Relaxed crystal structures

VO2 (Pnma), relaxed in r2SCAN+U:
{"group": "Pbnm", "cell": {"a": 4.795, "b": 9.378, "c": 2.85}, "sites": [["V", "4c", 0.0767, 0.1368, 0.25], ["O", "4c", 0.1335, 0.7691, 0.25], ["O", "4c", 0.7891, 0.9735, 0.25]]}

V2O5 (P42/m), relaxed in r2SCAN+U:
{"group": "P4_2/m", "cell": {"a": 6.734, "c": 3.518}, "sites": [["V", "4j", 0.2654, 0.1205, 0], ["O", "4j", 0.9448, 0.1941, 0], ["O", "4j", 0.317, 0.3459, 0], ["O", "2d", 0.5, 0, 0]]}

InVO4 (P21/m), relaxed in r2SCAN+U:
{"group": "P2_1/m", "cell": {"a": 4.17, "b": 3.45, "c": 10.801, "beta": 101.36}, "sites": [["In", "2e", 0.7967, 0.75, 0.092], ["V", "2e", 0.0514, 0.25, 0.3835], ["O", "2e", 0.2727, 0.75, 0.0427], ["O", "2e", 0.8738, 0.25, 0.2202], ["O", "2e", 0.4321, 0.25, 0.3853], ["O", "2e", 0.0444, 0.25, 0.5782]]}

InV3O9 (P21/m), relaxed in r2SCAN+U:
{"group": "P2_1/m", "cell": {"a": 4.206, "b": 3.5, "c": 22.26, "beta": 95.46}, "sites": [["In", "2e", 0.7716, 0.75, 0.0432], ["V", "2e", 0.9537, 0.25, 0.1816], ["V", "2e", 0.7863, 0.75, 0.2902], ["V", "2e", 0.8635, 0.75, 0.4456], ["O", "2e", 0.2614, 0.75, 0.0204], ["O", "2e", 0.8156, 0.25, 0.1038], ["O", "2e", 0.3303, 0.25, 0.182], ["O", "2e", 0.8506, 0.75, 0.199], ["O", "2e", 0.8871, 0.25, 0.2721], ["O", "2e", 0.4117, 0.75, 0.2906], ["O", "2e", 0.9258, 0.75, 0.3679], ["O", "2e", 0.4883, 0.75, 0.4452], ["O", "2e", 0.9832, 0.25, 0.4639]]}
